Relaxed surfaces of Ti3Ga (I4/mmm)

Miller indices refer to the conventional cell with roughly a = 4.0 Å, c = 8.4 Å. A slab's termination, or an adsorbate's site, needn't be the most stable one. Unless it was free, the lattice is the bulk crystal's, which may come from another functional.

A (001) slab (6 Ga and 18 Ti atoms), relaxed in r2SCAN with the first 8 atoms held:
24
Lattice="3.9328 0 0 0 7.7609 0 0 0 25.434" pbc="T T F"
Ti 0 1.889 11.645
Ti 1.966 3.854 11.643
Ti 0 5.769 11.645
Ti 1.966 7.734 11.643
Ga 1.966 1.888 13.791
Ti 0 3.828 13.791
Ga 1.966 5.768 13.791
Ti 0 7.709 13.791
Ti 0 1.957 7.493
Ti 1.966 3.836 7.466
Ti 0 5.838 7.493
Ti 1.966 7.716 7.466
Ti 1.966 1.908 9.492
Ga 0 3.854 9.523
Ti 1.966 5.789 9.492
Ga 0 7.734 9.523
Ti 0 1.872 15.956
Ti 1.966 3.809 15.982
Ti 0 5.753 15.956
Ti 1.966 7.689 15.982
Ga 0 3.797 17.944
Ga 0 7.678 17.944
Ti 1.966 1.851 18.075
Ti 1.966 5.732 18.075

A (112) slab (10 Ga and 30 Ti atoms), relaxed in r2SCAN:
40
Lattice="7.5563 0 0 0.6039 7.4505 0 0 0 24.0259" pbc="T T F"
Ga 3.504 0.208 7.353
Ti 5.474 2.152 7.38
Ti 2.739 3.074 7.441
Ga 7.584 3.933 7.353
Ti 1.998 5.877 7.38
Ti 6.819 6.799 7.441
Ti 0.677 1.183 7.473
Ti 4.757 4.909 7.473
Ti 5.2 0.418 9.683
Ti 2.417 1.366 9.658
Ti 7.214 2.265 9.697
Ga 4.471 3.204 9.694
Ti 1.724 4.144 9.683
Ti 6.498 5.091 9.658
Ti 3.737 5.99 9.697
Ga 0.995 6.929 9.694
Ti 6.911 0.569 12.013
Ti 4.152 1.488 12.008
Ga 1.395 2.431 12.013
Ti 6.195 3.375 12.018
Ti 3.435 4.294 12.013
Ti 0.676 5.213 12.008
Ga 5.475 6.157 12.013
Ti 2.718 7.1 12.018
Ti 1.067 0.719 14.343
Ga 5.876 1.659 14.332
Ti 3.133 2.598 14.329
Ti 5.147 4.444 14.343
Ga 2.399 5.384 14.332
Ti 7.213 6.323 14.329
Ti 0.373 3.497 14.368
Ti 4.453 7.222 14.368
Ti 7.608 1.789 16.585
Ti 4.872 2.711 16.646
Ti 2.113 3.679 16.553
Ti 4.132 5.514 16.585
Ti 1.396 6.436 16.646
Ti 6.193 7.405 16.553
Ga 2.763 0.93 16.673
Ga 6.843 4.655 16.673

A (100) slab (12 Ga and 36 Ti atoms), relaxed in r2SCAN:
48
Lattice="7.7609 0 0 -3.9326 8.5863 0 0 0 24.532" pbc="T T F"
Ti 0 0 7.36
Ti 3.88 0 7.36
Ti 1.92 2.258 7.401
Ti 5.8 2.258 7.401
Ga -0.026 4.293 7.441
Ga 3.854 4.293 7.441
Ti -1.972 6.328 7.401
Ti 1.908 6.328 7.401
Ga 1.94 0 9.258
Ga 5.821 0 9.258
Ti -0.034 2.1 9.311
Ti 3.846 2.1 9.311
Ti -1.966 4.293 9.324
Ti 1.914 4.293 9.324
Ti -0.018 6.486 9.311
Ti 3.862 6.486 9.311
Ti 0 0 11.294
Ti 3.88 0 11.294
Ti 1.936 2.125 11.288
Ti 5.817 2.125 11.288
Ga -0.026 4.293 11.28
Ga 3.854 4.293 11.28
Ti -1.989 6.461 11.288
Ti 1.892 6.461 11.288
Ti -0.022 2.168 13.244
Ti 3.858 2.168 13.244
Ti -1.966 4.293 13.238
Ti 1.914 4.293 13.238
Ti -0.03 6.418 13.244
Ti 3.85 6.418 13.244
Ga 1.94 0 13.252
Ga 5.821 0 13.252
Ti 0 0 15.208
Ti 3.88 0 15.208
Ti 1.948 2.193 15.221
Ti 5.829 2.193 15.221
Ti -2 6.393 15.221
Ti 1.88 6.393 15.221
Ga -0.026 4.293 15.274
Ga 3.854 4.293 15.274
Ga 1.94 0 17.091
Ga 5.821 0 17.091
Ti -0.006 2.035 17.131
Ti 3.875 2.035 17.131
Ti -0.046 6.551 17.131
Ti 3.834 6.551 17.131
Ti -1.966 4.293 17.172
Ti 1.914 4.293 17.172

A (114) slab (14 Ga and 42 Ti atoms), relaxed in r2SCAN with the first 24 atoms held:
56
Lattice="7.4749 0 0 3.5279 10.3208 0 0 0 25.7465" pbc="T T F"
Ti 5.35 3.663 10.747
Ti 3.376 8.823 10.747
Ti 6.354 1.071 10.76
Ti 4.381 6.231 10.76
Ti 3.619 1.483 11.603
Ga 2.632 4.063 11.603
Ti 9.12 6.644 11.603
Ga 8.133 9.224 11.603
Ti 0.883 1.895 12.445
Ti 6.384 7.056 12.445
Ti 7.389 4.464 12.458
Ti 5.415 9.624 12.458
Ga 5.64 2.296 13.301
Ti 4.653 4.876 13.301
Ga 3.666 7.456 13.301
Ti 10.155 10.036 13.301
Ti 3.891 0.128 14.144
Ti 1.918 5.288 14.144
Ti 2.922 2.696 14.157
Ti 8.423 7.857 14.157
Ga 1.173 0.528 14.999
Ti 7.661 3.109 14.999
Ga 6.674 5.689 14.999
Ti 5.688 8.269 14.999
Ti 1.122 1.871 7.511
Ti 6.624 7.031 7.511
Ti 7.811 4.542 7.585
Ti 5.838 9.703 7.585
Ga 5.969 2.394 8.217
Ti 5.086 5.016 8.209
Ga 3.996 7.555 8.217
Ti 10.588 10.177 8.209
Ti 3.262 2.84 9.097
Ti 8.764 8.001 9.097
Ti 4.298 0.29 9.171
Ti 2.325 5.451 9.171
Ga 1.574 0.653 9.93
Ti 8.101 3.246 9.917
Ga 7.075 5.814 9.93
Ti 6.127 8.406 9.917
Ti 5.937 0.901 15.832
Ti 4.917 3.526 15.828
Ti 3.964 6.062 15.832
Ti 10.418 8.686 15.828
Ti 3.214 1.354 16.738
Ga 2.227 3.929 16.662
Ti 8.715 6.514 16.738
Ga 7.728 9.089 16.662
Ti 8.008 1.739 17.435
Ti 6.034 6.899 17.435
Ti 6.96 4.385 17.468
Ti 4.987 9.546 17.468
Ga 5.447 2.226 18.203
Ga 3.474 7.386 18.203
Ti 4.21 4.7 18.28
Ti 9.712 9.861 18.28
